Relaxed structures from a DFT study of F on O's site in amorphous In-Ga oxide (In:Ga = 1:5)

They can include metastable forms and reference structures, such as a clean host or a free molecule. Learned potentials proposed many of the starting structures, and made any amorphous part.

A periodic cell (FGa60In12O107, charge +1), relaxed in r2SCAN:
180
Lattice="13.1346 0 0 0 13.1346 0 0 0 13.1346" pbc="T T T"
O 4.752 12.108 0.036
O 9.282 1.832 0.134
Ga 0.465 6.436 0.224
O 6.784 9.754 0.239
O 4.106 8.768 0.537
O 1.193 12.644 0.508
Ga 10.482 7.445 0.707
O 9.5 9.028 0.731
In 5.563 4.436 0.783
O 7.658 4.766 0.814
O 12.13 10.574 0.782
Ga 2.331 9.116 0.868
O 9.071 11.521 1.073
O 6.851 0.382 1.188
Ga 3.095 2.047 1.222
Ga 0.04 3.363 1.176
O 1.339 7.645 1.289
O 5.13 6.445 1.379
O 0.115 5.185 1.516
Ga 9.934 2.205 1.788
O 1.439 2.388 1.944
O 4.215 3.335 1.87
In 5.625 9.183 1.917
Ga 5.242 12.789 1.874
O 3.549 0.397 1.963
O 11.653 2.777 1.988
O 9.883 6.272 2.023
Ga 2.093 12.354 2.05
Ga 8.256 12.774 2.123
O 2.245 10.465 2.194
O 11.734 8.015 2.26
Ga 8.783 10.083 2.272
Ga 8.561 5.065 2.365
Ga 11.96 9.847 2.543
F 2.717 5.602 2.61
O 5.254 11.072 2.603
O 7.54 8.76 2.772
O 9.501 0.746 2.898
O 9.327 3.54 2.956
Ga 4.236 6.552 3.008
In 0.727 6.416 3.152
O 10.328 10.339 3.324
O 7.888 11.463 3.449
Ga 10.765 7.044 3.522
O 4.723 8.215 3.539
O 1.318 13.09 3.534
O 5.774 0.172 3.692
Ga 4.332 3.52 3.706
O 7.579 5.861 3.721
Ga 1.311 1.892 3.762
O 6.151 3.137 3.945
Ga 1.793 9.714 3.856
O 13.103 9.974 3.946
In 11.224 3.755 4.009
O 2.048 7.921 4.014
O 11.901 5.763 4.093
O 4.777 5.282 4.248
Ga 7.862 7.671 4.235
Ga 6.178 11.561 4.194
O 3.005 2.512 4.364
O 0.083 3.118 4.359
O 9.623 7.938 4.571
Ga 9.729 0.727 4.777
Ga 6.54 4.757 4.769
O 1.194 5.741 5.044
O 11.049 1.906 5.135
Ga 9.951 10.478 5.14
In 6.199 1.429 5.272
Ga 4.997 8.62 5.327
Ga 1.598 12.515 5.325
O 5.174 10.459 5.399
O 2.09 10.709 5.358
O 8.254 1.646 5.476
O 6.655 7.81 5.614
O 1.213 1.238 5.717
O 9.788 4.474 5.706
O 9.706 12.269 5.68
Ga 2.045 7.183 5.87
Ga 12.738 2.241 6.009
O 11.372 9.655 6.035
O 3.368 13.077 5.957
Ga 3.073 1.861 6.149
Ga 0.108 10.087 6.127
O 13.061 11.971 6.13
O 6.356 12.559 6.191
O 3.797 7.65 6.267
O 8.502 9.998 6.284
O 4.806 2.463 6.418
Ga 8.74 3.15 6.409
Ga 13.033 5.509 6.369
O 7.148 4.275 6.452
Ga 4.606 11.87 6.539
O 1.066 8.537 6.68
O 12.34 3.885 6.873
O 11.649 6.669 6.883
Ga 10.718 8.287 7.017
Ga 10.084 5.643 7.089
O 9.187 7.261 7.137
In 8.11 11.868 7.129
O 3.921 5.203 7.303
O 2.183 2.854 7.54
O 1.274 6.011 7.488
In 7.523 8.477 7.475
O 12.428 1.406 7.69
In 5.54 3.996 7.793
Ga 12.801 12.745 7.756
O 9.435 2.347 7.924
Ga 2.345 4.648 8.039
Ga 4.35 7.006 7.981
O 5.504 8.633 8.107
O 0.032 10.091 8.208
O 6.606 1.8 8.306
O 4.385 11.407 8.296
O 1.343 12.897 8.493
In 11.395 2.969 8.627
Ga 1.412 8.787 8.555
O 10.052 4.788 8.71
O 10.38 9.281 8.659
O 3.589 0.755 8.835
Ga 1.899 1.539 8.804
O 5.671 6.015 8.899
O 7.282 10.553 8.921
O 8.619 12.794 8.901
Ga 8.255 1.471 9.011
O 2.88 7.551 8.954
O 11.545 12.15 8.975
Ga 5.457 10.144 9.141
Ga 11.774 10.347 9.308
Ga 2.805 12.017 9.272
Ga 5.147 1.48 9.383
O 7.948 7.656 9.437
O 2.369 10.158 9.553
O 4.859 3.311 9.668
O 2.159 4.781 9.87
Ga 9.498 8.355 10.006
O 12.316 4.3 10.057
O 0.648 7.84 10.086
Ga 6.67 6.659 10.245
O 1.078 2.18 10.259
Ga 10.812 5.3 10.291
O 10.853 7.129 10.329
Ga 8.313 11.494 10.285
Ga 2.082 6.58 10.436
O 11.022 1.725 10.485
Ga 11.278 13.051 10.571
O 8.236 1.921 10.794
O 7.217 5.007 10.944
O 4.825 10.182 10.919
O 5.412 0.678 10.994
Ga 0.774 3.96 10.973
Ga 12.311 8.023 11.108
Ga 3.012 9.492 11.13
O 11.817 9.815 11.109
O 2.566 12.538 11.053
Ga 5.579 4.028 11.153
O 9.906 12.032 11.205
O 8.845 9.581 11.257
Ga 9.792 2.483 11.635
O 3.178 7.673 11.57
O 7.216 12.034 11.631
O 12.721 12.595 11.639
O 9.932 4.361 11.707
O 1.059 5.693 11.846
O 6.307 7.585 11.832
Ga 3.953 0.144 11.962
In 1.072 0.976 11.992
O 4.647 5.284 12.168
In 7.076 1.038 12.329
Ga 8.4 5.235 12.331
Ga 5.892 10.959 12.286
O 9.002 6.965 12.524
Ga 7.891 8.513 12.545
O 1.689 9.962 12.459
O 3.05 1.644 12.594
O 0.309 2.941 12.557
O 6.021 2.899 12.552
Ga 4.631 7.133 12.689
In 10.308 10.676 12.716
O 12.013 7.272 12.772
Ga 0.329 11.264 12.768

A periodic cell (FGa60In12O107, charge +1), relaxed in HSE06:
180
Lattice="13.1346 0 0 0 13.1346 0 0 0 13.1346" pbc="T T T"
O 4.766 12.114 0.029
O 9.304 1.837 0.14
Ga 0.458 6.445 0.236
O 6.755 9.738 0.224
O 1.172 12.649 0.527
O 4.097 8.723 0.564
Ga 10.461 7.463 0.683
O 9.459 9.037 0.704
O 12.075 10.602 0.712
In 5.571 4.407 0.753
O 7.661 4.749 0.8
Ga 2.33 9.114 0.894
O 9.045 11.523 1.069
O 6.844 0.393 1.187
Ga 3.096 2.043 1.234
Ga 0.054 3.365 1.187
O 1.315 7.659 1.302
O 5.179 6.406 1.353
O 0.157 5.183 1.525
Ga 9.954 2.204 1.791
O 4.238 3.323 1.87
In 5.601 9.194 1.918
Ga 5.238 12.791 1.872
O 3.543 0.387 1.952
O 1.454 2.403 1.964
O 11.667 2.781 1.994
O 9.863 6.282 1.991
Ga 2.081 12.354 2.063
Ga 8.25 12.782 2.119
O 11.67 8.057 2.207
O 2.279 10.473 2.211
Ga 8.567 5.063 2.343
Ga 8.739 10.088 2.264
Ga 11.892 9.887 2.463
F 2.75 5.655 2.64
O 5.25 11.075 2.591
O 7.508 8.762 2.767
O 9.496 0.751 2.896
O 9.351 3.553 2.941
Ga 4.333 6.502 2.985
In 0.74 6.395 3.176
O 10.273 10.327 3.313
O 7.851 11.476 3.43
Ga 10.761 7.056 3.476
O 4.691 8.188 3.524
O 1.335 13.109 3.552
O 5.739 0.17 3.705
Ga 4.366 3.479 3.707
O 7.588 5.847 3.713
Ga 1.32 1.906 3.779
Ga 1.66 9.756 3.836
O 13.034 10.169 3.793
O 6.176 3.094 3.953
In 11.234 3.766 4.004
O 11.897 5.772 4.024
O 1.897 7.978 4.062
O 4.826 5.24 4.235
Ga 7.865 7.665 4.216
Ga 6.151 11.562 4.187
O 3.019 2.511 4.378
O 0.08 3.12 4.367
O 9.623 7.911 4.555
Ga 9.74 0.728 4.771
Ga 6.582 4.714 4.754
O 11.05 1.916 5.126
O 1.18 5.757 5.081
Ga 10.003 10.483 5.138
In 6.22 1.402 5.283
Ga 4.979 8.615 5.306
Ga 1.551 12.528 5.341
O 5.125 10.46 5.374
O 1.954 10.693 5.388
O 8.265 1.629 5.493
O 6.657 7.85 5.587
O 1.208 1.255 5.729
O 9.79 4.46 5.714
O 9.706 12.265 5.661
Ga 2.02 7.221 5.874
Ga 12.729 2.251 6.014
O 11.431 9.638 6.013
O 3.338 13.052 5.976
Ga 3.079 1.845 6.157
O 13.031 12.005 6.186
O 6.357 12.524 6.185
O 3.789 7.643 6.257
O 8.562 9.99 6.306
Ga 0.148 10.129 6.27
O 4.822 2.426 6.42
Ga 8.754 3.135 6.423
O 7.153 4.247 6.448
Ga 13.05 5.507 6.422
Ga 4.599 11.863 6.543
O 1.068 8.531 6.76
O 12.339 3.887 6.884
O 11.648 6.665 6.862
Ga 10.722 8.284 6.986
Ga 10.09 5.643 7.079
O 9.192 7.26 7.119
In 8.121 11.853 7.112
O 3.924 5.196 7.312
In 7.529 8.472 7.45
O 1.279 5.995 7.532
O 2.221 2.841 7.565
O 12.413 1.431 7.699
In 5.535 3.991 7.767
Ga 12.803 12.79 7.802
O 9.438 2.359 7.948
Ga 4.352 7.002 7.975
Ga 2.358 4.641 8.063
O 5.517 8.629 8.095
O 6.623 1.751 8.308
O 0.065 10.117 8.259
O 4.367 11.385 8.29
O 1.353 12.918 8.52
In 11.396 2.981 8.639
Ga 1.435 8.772 8.607
O 10.411 9.265 8.638
O 10.077 4.797 8.703
Ga 1.941 1.544 8.841
O 3.612 0.739 8.859
O 5.689 6.016 8.872
O 7.269 10.566 8.912
O 8.635 12.776 8.874
Ga 8.269 1.449 9.013
O 2.902 7.537 8.978
O 11.554 12.157 8.997
Ga 5.454 10.135 9.134
Ga 11.769 10.354 9.31
Ga 2.804 12.011 9.288
Ga 5.172 1.468 9.386
O 7.959 7.667 9.409
O 4.904 3.304 9.642
O 2.383 10.15 9.582
O 2.17 4.776 9.893
Ga 9.508 8.358 9.983
O 12.314 4.29 10.078
O 0.659 7.832 10.113
Ga 6.685 6.664 10.215
O 1.107 2.184 10.285
Ga 10.814 5.297 10.294
O 10.849 7.125 10.33
Ga 8.305 11.499 10.265
O 11.018 1.724 10.494
Ga 2.094 6.571 10.459
Ga 11.278 13.054 10.591
O 8.247 1.885 10.8
O 7.223 5.021 10.931
O 4.831 10.179 10.917
O 5.411 0.687 11.009
Ga 0.778 3.961 10.991
Ga 5.596 4.038 11.128
Ga 12.303 8.018 11.106
O 11.796 9.798 11.089
O 2.571 12.541 11.064
Ga 3.021 9.492 11.16
O 8.835 9.577 11.231
O 9.9 12.028 11.192
Ga 9.79 2.48 11.638
O 3.185 7.674 11.584
O 7.217 12.036 11.617
O 12.735 12.609 11.634
O 9.917 4.357 11.691
O 6.305 7.582 11.801
O 1.066 5.691 11.865
Ga 3.953 0.147 11.968
In 1.075 0.981 12.007
O 4.659 5.275 12.154
In 7.07 1.033 12.326
Ga 8.397 5.24 12.323
Ga 5.897 10.964 12.276
O 6.04 2.904 12.52
O 8.988 6.969 12.509
Ga 7.879 8.516 12.523
O 1.7 9.976 12.486
O 3.047 1.636 12.611
O 0.321 2.937 12.572
Ga 4.648 7.121 12.678
In 10.262 10.682 12.699
O 12.005 7.258 12.762
Ga 0.324 11.277 12.767

A periodic cell (Ga60In12O108), relaxed in r2SCAN:
180
Lattice="13.1346 0 0 0 13.1346 0 0 0 13.1346" pbc="T T T"
O 4.74 12.083 0.004
O 9.308 1.832 0.081
O 6.845 9.804 0.196
Ga 0.567 6.407 0.394
O 4.223 8.904 0.421
O 1.297 12.643 0.531
In 5.505 4.457 0.696
Ga 10.545 7.509 0.74
O 9.566 9.09 0.714
O 7.606 4.924 0.769
Ga 2.437 9.114 0.83
O 12.212 10.627 0.919
O 6.905 0.295 1.038
Ga 0.013 3.236 1.159
O 1.692 7.536 1.226
O 9.074 11.574 1.204
Ga 3.162 1.996 1.25
O 4.827 6.403 1.295
O 0.114 5.046 1.552
Ga 9.917 2.161 1.752
O 4.324 3.243 1.837
Ga 5.325 12.758 1.793
In 5.726 9.203 1.874
O 1.482 2.344 1.956
O 11.648 2.669 2.022
O 9.967 6.28 2.014
O 3.646 0.366 2.063
Ga 2.18 12.335 2.076
O 2.286 10.449 2.186
Ga 8.575 5.122 2.293
O 11.754 8.103 2.289
Ga 8.906 10.08 2.322
Ga 8.136 12.787 2.285
O 5.381 11.092 2.634
Ga 12.081 9.869 2.698
O 9.295 3.554 2.85
O 7.664 8.73 2.751
O 9.431 0.787 2.941
O 2.747 5.175 2.953
Ga 3.859 6.663 2.959
O 4.865 8.168 3.406
O 10.436 10.382 3.411
O 6.281 0.184 3.46
Ga 10.909 7.025 3.514
O 1.331 13.079 3.526
Ga 4.083 3.889 3.613
In 0.801 5.228 3.564
O 8.057 11.345 3.63
O 7.659 5.844 3.712
Ga 1.363 1.886 3.781
O 2.346 7.911 3.905
Ga 2.018 9.725 3.892
O 5.911 3.247 4.006
In 11.076 3.743 4.024
O 11.906 5.647 4.125
O 0.168 9.933 4.115
O 0.148 3.272 4.246
Ga 7.971 7.634 4.228
O 4.815 5.539 4.299
Ga 6.308 11.539 4.251
O 3.017 2.602 4.42
O 9.734 7.835 4.612
Ga 6.476 4.849 4.729
Ga 9.643 0.847 4.815
O 11.108 1.908 5.036
In 6.117 1.47 5.122
Ga 9.755 10.713 5.139
Ga 5.126 8.488 5.182
O 2.642 10.909 5.17
Ga 1.644 12.546 5.306
O 8.171 1.798 5.446
O 5.338 10.3 5.372
O 1.192 5.872 5.508
O 6.761 7.755 5.612
O 1.12 1.296 5.652
O 9.724 4.471 5.749
Ga 2.18 7.388 5.672
O 9.574 12.448 5.787
O 3.328 0.069 5.943
Ga 12.711 2.283 5.999
O 11.21 9.801 6.028
O 6.148 12.535 5.955
Ga 3.125 1.944 6.182
Ga 13.064 9.98 6.154
Ga 4.297 11.627 6.241
O 0.133 11.846 6.213
O 3.887 7.708 6.257
O 8.403 10.134 6.329
Ga 8.595 3.232 6.497
O 7.069 4.385 6.467
O 4.888 2.376 6.608
O 1.223 8.66 6.594
O 12.285 3.889 6.843
Ga 12.973 5.617 6.754
O 11.556 6.792 6.843
Ga 10.552 8.39 6.944
Ga 10.017 5.714 7.067
O 9.087 7.302 7.143
In 7.815 12.032 7.216
O 3.684 5.285 7.324
In 7.468 8.591 7.49
O 12.302 1.365 7.612
O 2.192 2.857 7.582
In 5.376 4.173 7.686
Ga 12.837 12.767 7.756
O 9.361 2.377 7.954
Ga 4.291 7.074 7.998
O 4.235 11.328 8.091
O 6.816 0.845 8.237
Ga 2.22 4.649 8.215
O 0.822 5.782 8.226
O 5.477 8.604 8.211
O 12.99 9.8 8.179
O 1.379 12.95 8.461
In 11.369 2.966 8.613
Ga 1.368 8.748 8.582
O 10.128 4.841 8.684
O 10.281 9.299 8.668
O 3.657 0.72 8.867
Ga 2.014 1.541 8.863
O 5.56 6.018 8.911
O 2.774 7.511 8.916
O 7.166 10.634 8.863
O 8.977 12.571 8.921
Ga 8.433 1.217 9.029
Ga 5.359 10.209 9.067
O 11.737 12.091 9.065
Ga 5.338 1.28 9.214
Ga 2.805 12.002 9.217
O 7.914 7.679 9.428
Ga 11.719 10.277 9.357
O 5.408 3.138 9.474
O 2.287 10.165 9.534
Ga 9.497 8.294 10.01
O 12.306 4.198 10.123
O 2.345 4.687 10.074
Ga 6.622 6.684 10.221
O 0.697 7.897 10.228
O 1.108 2.16 10.269
Ga 10.871 5.3 10.297
Ga 8.393 11.382 10.294
O 10.999 1.68 10.434
O 10.899 7.13 10.38
Ga 2.045 6.537 10.492
Ga 11.312 13.015 10.613
O 8.261 1.896 10.722
O 7.328 5.065 10.846
O 4.754 10.25 10.85
O 5.427 0.706 10.968
Ga 0.796 3.938 11.031
Ga 5.765 3.977 11.05
O 2.574 12.535 11.011
Ga 2.971 9.495 11.106
Ga 12.343 8.022 11.222
O 8.844 9.603 11.19
O 11.791 9.798 11.169
O 9.937 12.055 11.32
O 3.215 7.671 11.513
O 7.201 11.997 11.523
Ga 9.8 2.497 11.59
O 9.941 4.373 11.697
O 12.725 12.594 11.742
O 6.326 7.608 11.825
Ga 3.983 0.134 11.904
O 0.998 5.67 11.909
In 1.122 0.934 11.991
O 4.784 5.275 11.993
Ga 5.878 10.943 12.226
In 7.116 1.005 12.252
Ga 8.422 5.306 12.295
O 6.154 2.923 12.505
O 9.053 7.03 12.511
Ga 7.92 8.552 12.502
O 1.704 9.973 12.464
O 3.086 1.597 12.621
O 0.302 2.85 12.555
Ga 4.627 7.14 12.657
Ga 0.378 11.269 12.848
O 12.106 7.274 12.885
In 10.374 10.784 12.855

A periodic cell (FGa60In12O107, charge -1), relaxed in r2SCAN:
180
Lattice="13.1346 0 0 0 13.1346 0 0 0 13.1346" pbc="T T T"
O 9.347 1.816 0.12
O 6.632 9.654 0.143
Ga 0.478 6.404 0.31
O 1.036 12.532 0.49
O 7.84 4.708 0.724
Ga 10.439 7.534 0.661
O 9.313 9.039 0.707
Ga 1.997 9.185 0.746
O 11.667 10.889 0.716
In 5.673 4.336 1.01
O 4.838 7.283 1.014
O 8.722 11.519 1.085
Ga 3.053 1.943 1.249
Ga 0.048 3.309 1.196
O 6.819 0.521 1.322
O 1.435 7.561 1.346
O 0.225 5.106 1.586
In 5.277 9.159 1.726
Ga 9.94 2.205 1.8
O 3.429 0.243 1.892
Ga 5.187 12.818 1.861
O 1.404 2.302 1.972
O 11.659 2.767 2.023
O 4.249 3.058 1.95
O 9.938 6.298 1.97
Ga 1.939 12.28 2.044
O 11.616 8.217 2.156
O 2.17 10.419 2.198
Ga 8.163 12.815 2.243
Ga 8.628 5.077 2.311
Ga 8.545 10.081 2.29
Ga 11.683 10.052 2.378
O 5.231 11.042 2.478
F 2.864 5.575 2.745
Ga 4.676 6.254 2.681
O 7.329 8.793 2.787
O 9.522 0.727 2.905
O 9.358 3.548 2.97
In 0.884 6.191 3.3
O 10.108 10.409 3.292
Ga 10.844 7.123 3.433
O 4.656 7.997 3.44
O 12.889 10.541 3.57
O 7.779 11.526 3.556
O 1.294 13.095 3.564
O 5.56 0.108 3.749
Ga 4.373 3.486 3.737
O 7.661 5.84 3.707
Ga 1.323 1.897 3.804
Ga 1.375 9.796 3.757
O 6.202 3.032 3.977
In 11.259 3.809 4.026
O 11.977 5.828 3.998
O 1.596 8.038 4.096
Ga 6.033 11.486 4.129
Ga 7.879 7.677 4.158
O 3.006 2.509 4.427
O 0.129 3.191 4.379
O 4.852 5.214 4.38
O 9.647 7.986 4.462
Ga 6.615 4.692 4.725
Ga 9.799 0.697 4.778
O 11.099 1.903 5.113
Ga 5.019 8.516 5.149
Ga 10.039 10.44 5.13
In 6.216 1.355 5.293
O 5.057 10.396 5.315
Ga 1.485 12.494 5.338
O 1.313 5.802 5.358
O 1.808 10.611 5.369
O 8.298 1.55 5.521
O 6.694 7.83 5.562
O 1.175 1.243 5.739
O 9.821 4.453 5.68
O 9.79 12.239 5.676
Ga 2.075 7.428 5.795
Ga 12.74 2.282 6.032
O 11.527 9.6 5.978
O 3.261 12.988 5.986
Ga 3.065 1.811 6.178
O 6.297 12.501 6.231
O 3.822 7.705 6.253
O 8.617 9.971 6.3
O 13.017 11.992 6.261
Ga 8.774 3.116 6.383
O 7.201 4.208 6.421
O 4.811 2.359 6.473
Ga 0.199 10.118 6.455
Ga 4.554 11.809 6.51
Ga 0.015 5.529 6.658
O 12.277 3.913 6.849
O 11.706 6.683 6.851
O 1.1 8.478 6.936
O 9.239 7.221 6.981
Ga 10.758 8.276 6.98
In 8.133 11.871 7.045
Ga 10.167 5.618 7.062
O 3.875 5.172 7.377
In 7.599 8.421 7.422
O 2.237 2.781 7.618
O 12.456 1.471 7.739
In 5.563 3.983 7.739
Ga 12.827 12.834 7.847
O 9.482 2.444 7.947
Ga 4.395 6.972 7.936
O 1.044 5.731 8.094
O 5.602 8.568 8.123
O 6.68 1.793 8.244
Ga 2.389 4.556 8.234
O 4.286 11.262 8.235
O 0.163 10.157 8.395
O 5.881 5.995 8.643
O 10.436 9.269 8.598
O 1.379 12.857 8.589
In 11.444 3.048 8.678
O 10.202 4.904 8.754
Ga 1.522 8.758 8.774
O 7.312 10.617 8.814
O 8.64 12.846 8.81
O 3.677 0.672 8.875
Ga 2.003 1.476 8.89
O 11.507 12.168 8.942
Ga 8.312 1.522 9.007
O 2.952 7.467 8.969
Ga 5.523 10.129 9.046
Ga 5.234 1.476 9.327
Ga 11.757 10.371 9.309
O 8.167 7.612 9.358
Ga 2.832 11.926 9.361
O 4.997 3.304 9.673
O 2.466 10.088 9.825
Ga 6.869 6.553 10.038
O 12.42 4.281 10.127
O 2.39 4.662 10.098
Ga 9.663 8.362 10.063
O 0.718 7.832 10.207
Ga 8.282 11.568 10.172
O 1.134 2.136 10.304
Ga 11.031 5.441 10.321
O 11.074 7.252 10.433
O 11.01 1.766 10.454
Ga 2.089 6.502 10.462
Ga 11.229 13.096 10.524
O 8.256 1.943 10.8
O 5.038 10.229 10.821
O 7.299 4.941 10.881
O 5.507 0.728 10.961
Ga 0.865 3.917 11.058
O 11.633 9.895 11.088
O 9.836 12.113 11.134
O 2.635 12.534 11.109
Ga 5.72 3.893 11.23
O 8.767 9.598 11.185
Ga 3.36 9.436 11.307
Ga 12.576 8.329 11.409
O 3.286 7.566 11.533
O 12.68 12.649 11.545
Ga 9.814 2.543 11.626
O 6.353 7.518 11.559
O 7.305 12.058 11.635
O 10.047 4.404 11.662
Ga 4.03 0.236 11.92
O 1.069 5.664 11.916
In 1.089 0.901 12.012
O 4.769 5.086 12.27
Ga 8.498 5.246 12.257
Ga 5.943 11.016 12.264
In 7.144 1.01 12.396
Ga 4.767 6.898 12.383
O 9.014 7.007 12.419
Ga 7.808 8.482 12.448
O 0.771 9.621 12.522
O 3.038 1.646 12.596
O 0.321 2.875 12.59
O 6.124 2.834 12.668
In 9.934 10.772 12.685
Ga 13.106 11.277 12.745
O 12.038 7.265 12.846
O 3.592 9.688 13.127
O 4.933 12.288 13.114

A periodic cell (FGa60In12O107, charge -1), relaxed in HSE06:
180
Lattice="13.1346 0 0 0 13.1346 0 0 0 13.1346" pbc="T T T"
O 9.36 1.826 0.125
O 6.632 9.651 0.132
Ga 0.476 6.404 0.308
O 1.027 12.548 0.502
O 7.833 4.718 0.723
Ga 10.435 7.535 0.657
O 9.32 9.043 0.7
Ga 1.989 9.196 0.734
O 11.649 10.897 0.723
In 5.664 4.346 1.007
O 4.823 7.307 1.007
O 8.739 11.512 1.088
Ga 0.06 3.31 1.205
O 6.813 0.493 1.304
Ga 3.051 1.933 1.262
O 1.42 7.575 1.332
O 0.246 5.108 1.586
In 5.321 9.144 1.739
Ga 9.956 2.201 1.8
O 3.432 0.233 1.896
O 4.243 3.059 1.944
Ga 5.184 12.795 1.855
O 1.411 2.304 1.986
O 11.67 2.765 2.022
O 9.929 6.3 1.96
Ga 1.933 12.286 2.051
O 11.598 8.22 2.155
O 2.15 10.427 2.189
Ga 8.163 12.809 2.229
Ga 8.628 5.074 2.304
Ga 8.554 10.079 2.29
Ga 11.666 10.051 2.379
O 5.229 11.024 2.477
F 2.863 5.602 2.743
Ga 4.684 6.247 2.669
O 7.349 8.781 2.774
O 9.503 0.734 2.905
O 9.38 3.557 2.954
In 0.881 6.204 3.295
O 10.1 10.389 3.314
Ga 10.839 7.111 3.421
O 4.696 7.983 3.442
O 7.769 11.517 3.533
O 12.879 10.54 3.556
O 1.301 13.101 3.574
O 5.569 0.097 3.744
Ga 4.37 3.48 3.728
O 7.653 5.824 3.702
Ga 1.362 9.802 3.747
Ga 1.325 1.9 3.816
O 6.192 3.019 3.979
In 11.261 3.803 4.023
O 11.975 5.814 3.966
Ga 7.88 7.66 4.148
O 1.594 8.047 4.087
Ga 6.033 11.479 4.122
O 3.01 2.507 4.434
O 0.119 3.176 4.386
O 4.848 5.198 4.375
O 9.643 7.945 4.463
Ga 6.604 4.677 4.717
Ga 9.78 0.711 4.777
O 11.092 1.901 5.103
Ga 10.041 10.46 5.149
Ga 5.027 8.513 5.152
In 6.213 1.347 5.283
O 1.297 5.825 5.348
O 5.058 10.396 5.311
Ga 1.485 12.499 5.344
O 1.79 10.616 5.356
O 8.285 1.568 5.519
O 6.709 7.847 5.554
O 1.176 1.248 5.748
O 9.819 4.445 5.69
O 9.76 12.252 5.672
Ga 2.074 7.441 5.785
Ga 12.728 2.275 6.031
O 11.526 9.61 5.985
O 3.262 12.986 5.993
Ga 3.071 1.809 6.183
O 3.826 7.696 6.244
O 6.304 12.495 6.224
O 8.628 9.978 6.325
O 13.029 11.996 6.282
Ga 8.759 3.124 6.394
O 7.182 4.206 6.417
O 4.822 2.344 6.475
Ga 0.203 10.124 6.461
Ga 4.56 11.809 6.508
Ga 0.014 5.523 6.652
O 12.281 3.907 6.85
O 11.708 6.681 6.828
O 1.114 8.491 6.932
O 9.251 7.223 6.994
Ga 10.767 8.274 6.978
Ga 10.175 5.62 7.054
In 8.124 11.87 7.056
O 3.878 5.167 7.391
In 7.607 8.414 7.411
O 2.261 2.772 7.635
O 12.433 1.47 7.734
In 5.555 3.982 7.735
Ga 4.395 6.973 7.934
Ga 12.837 12.845 7.86
O 9.466 2.46 7.959
O 1.04 5.715 8.083
O 5.615 8.576 8.108
Ga 2.388 4.554 8.237
O 4.294 11.267 8.23
O 6.68 1.772 8.266
O 0.166 10.147 8.396
O 5.88 6.003 8.641
O 10.457 9.257 8.598
O 1.391 12.87 8.591
In 11.437 3.049 8.673
O 10.222 4.907 8.741
Ga 1.524 8.755 8.775
O 7.308 10.643 8.822
O 8.654 12.845 8.806
O 3.691 0.671 8.897
Ga 2.026 1.477 8.913
Ga 8.315 1.516 9.014
O 2.946 7.46 8.959
Ga 5.53 10.132 9.037
O 11.535 12.167 8.965
Ga 5.241 1.48 9.349
Ga 11.764 10.368 9.309
O 8.165 7.629 9.353
Ga 2.834 11.925 9.36
O 5.023 3.313 9.672
O 2.48 10.084 9.812
Ga 6.873 6.562 10.028
O 12.408 4.263 10.136
O 2.376 4.667 10.096
Ga 9.672 8.363 10.057
O 0.725 7.841 10.219
Ga 8.278 11.584 10.175
O 1.149 2.134 10.318
Ga 11.027 5.433 10.319
O 10.992 1.76 10.449
O 11.064 7.24 10.445
Ga 2.09 6.503 10.465
Ga 11.224 13.095 10.537
O 8.255 1.928 10.809
O 5.047 10.222 10.81
O 7.302 4.957 10.878
O 5.488 0.75 10.992
Ga 0.859 3.918 11.061
O 11.622 9.883 11.079
O 9.835 12.103 11.137
O 2.627 12.537 11.103
Ga 5.732 3.908 11.231
O 8.773 9.592 11.185
Ga 3.372 9.429 11.29
Ga 12.581 8.339 11.42
O 3.309 7.561 11.506
Ga 9.809 2.541 11.627
O 6.36 7.516 11.556
O 7.29 12.069 11.627
O 12.667 12.666 11.573
O 10.03 4.4 11.652
Ga 4.015 0.222 11.93
O 1.067 5.666 11.915
In 1.082 0.908 12.02
O 4.782 5.097 12.268
Ga 8.494 5.251 12.259
Ga 5.941 11.012 12.256
In 7.127 1.022 12.396
Ga 4.775 6.906 12.384
O 9.008 7.007 12.431
Ga 7.812 8.483 12.437
O 0.739 9.638 12.536
O 3.026 1.624 12.616
O 0.333 2.878 12.599
O 6.139 2.856 12.668
In 9.932 10.767 12.683
O 12.039 7.269 12.848
Ga 13.095 11.297 12.77
O 3.567 9.689 13.1
O 4.921 12.268 13.111
